Relaxed structures: P42/mnm GeO2(100) on P63mc CdSe(10-10)

5 cells of GeO2(100) on 2 of CdSe(10-10), with [010] along [1-210]; the film is strained by −1.6% and −1.9% in the plane and +1.9% along its normal. The learned potential PET-MAD placed the film on the substrate, for up to three pairs of terminations. DFT then relaxed up to 6 Å on each side of the interface, with the rest of the substrate held and the rest of the film rigid, and the same atoms of each slab alone.

The strained slab of P42/mnm GeO2(100) alone (40 Ge and 80 O atoms), relaxed in r2SCAN+rVV10:
120
Lattice="4.3285 0 0 0 14.0974 0 0 0 30.72" pbc="T T F"
O 4.253 0.759 6.559
O 4.253 3.579 6.558
O 4.252 6.399 6.555
O 4.255 9.215 6.558
O 4.256 12.033 6.561
Ge 0.476 2.169 7.529
Ge 0.475 4.99 7.527
Ge 0.479 7.807 7.527
Ge 0.479 10.622 7.529
Ge 0.475 13.446 7.529
O 1.561 0.758 8.284
O 1.561 3.581 8.284
O 1.564 6.397 8.285
O 1.566 9.214 8.285
O 1.561 12.036 8.283
O 3.659 2.169 8.964
O 3.657 4.988 8.962
O 3.662 7.807 8.963
O 3.661 10.625 8.965
O 3.656 13.445 8.964
Ge 2.716 0.76 9.755
Ge 2.715 3.579 9.755
Ge 2.717 6.398 9.755
Ge 2.717 9.215 9.756
Ge 2.715 12.034 9.755
O 1.84 2.169 10.591
O 1.839 4.989 10.589
O 1.839 7.807 10.591
O 1.84 10.623 10.591
O 1.841 13.446 10.589
O 3.998 0.758 11.166
O 3.998 3.577 11.165
O 3.998 6.397 11.166
O 3.999 9.216 11.166
O 3.996 12.036 11.167
Ge 0.549 2.167 11.998
Ge 0.549 4.986 11.998
Ge 0.549 7.806 11.998
Ge 0.549 10.625 11.998
Ge 0.549 13.445 11.998
O 1.408 0.76 12.853
O 1.408 3.58 12.853
O 1.408 6.399 12.853
O 1.408 9.219 12.853
O 1.408 12.038 12.853
O 3.572 2.171 13.386
O 3.572 4.99 13.386
O 3.572 7.81 13.386
O 3.572 10.629 13.386
O 3.572 13.449 13.386
Ge 2.713 0.757 14.241
Ge 2.713 3.576 14.241
Ge 2.713 6.396 14.241
Ge 2.713 9.215 14.241
Ge 2.713 12.035 14.241
O 1.853 2.164 15.095
O 1.853 4.983 15.095
O 1.853 7.803 15.095
O 1.853 10.622 15.095
O 1.853 13.442 15.095
O 4.017 0.755 15.63
O 4.017 3.574 15.63
O 4.017 6.394 15.63
O 4.017 9.213 15.63
O 4.017 12.033 15.63
Ge 0.549 2.167 16.483
Ge 0.549 4.986 16.483
Ge 0.549 7.806 16.483
Ge 0.549 10.625 16.483
Ge 0.549 13.445 16.483
O 1.408 0.76 17.338
O 1.408 3.58 17.338
O 1.408 6.399 17.338
O 1.408 9.219 17.338
O 1.408 12.038 17.338
O 3.572 2.171 17.871
O 3.572 4.99 17.871
O 3.572 7.81 17.871
O 3.572 10.629 17.871
O 3.572 13.449 17.871
Ge 2.713 0.757 18.726
Ge 2.713 3.576 18.726
Ge 2.713 6.396 18.726
Ge 2.713 9.215 18.726
Ge 2.713 12.035 18.726
O 1.841 2.167 19.563
O 1.841 4.987 19.563
O 1.841 7.806 19.563
O 1.841 10.626 19.563
O 1.841 13.445 19.563
O 4.008 0.758 20.136
O 4.008 3.578 20.136
O 4.008 6.397 20.136
O 4.008 9.217 20.136
O 4.008 12.036 20.136
Ge 0.554 2.167 20.969
Ge 0.554 4.987 20.969
Ge 0.554 7.806 20.969
Ge 0.554 10.626 20.969
Ge 0.554 13.445 20.969
O 1.496 0.758 21.763
O 1.496 3.578 21.763
O 1.496 6.397 21.763
O 1.496 9.216 21.763
O 1.496 12.036 21.763
O 3.732 2.168 22.443
O 3.732 4.987 22.443
O 3.732 7.807 22.443
O 3.732 10.626 22.443
O 3.732 13.445 22.443
Ge 2.646 0.756 23.197
Ge 2.646 3.576 23.197
Ge 2.646 6.395 23.197
Ge 2.646 9.215 23.197
Ge 2.646 12.034 23.197
O 2.101 2.167 24.172
O 2.101 4.986 24.172
O 2.101 7.806 24.172
O 2.101 10.625 24.172
O 2.101 13.445 24.172
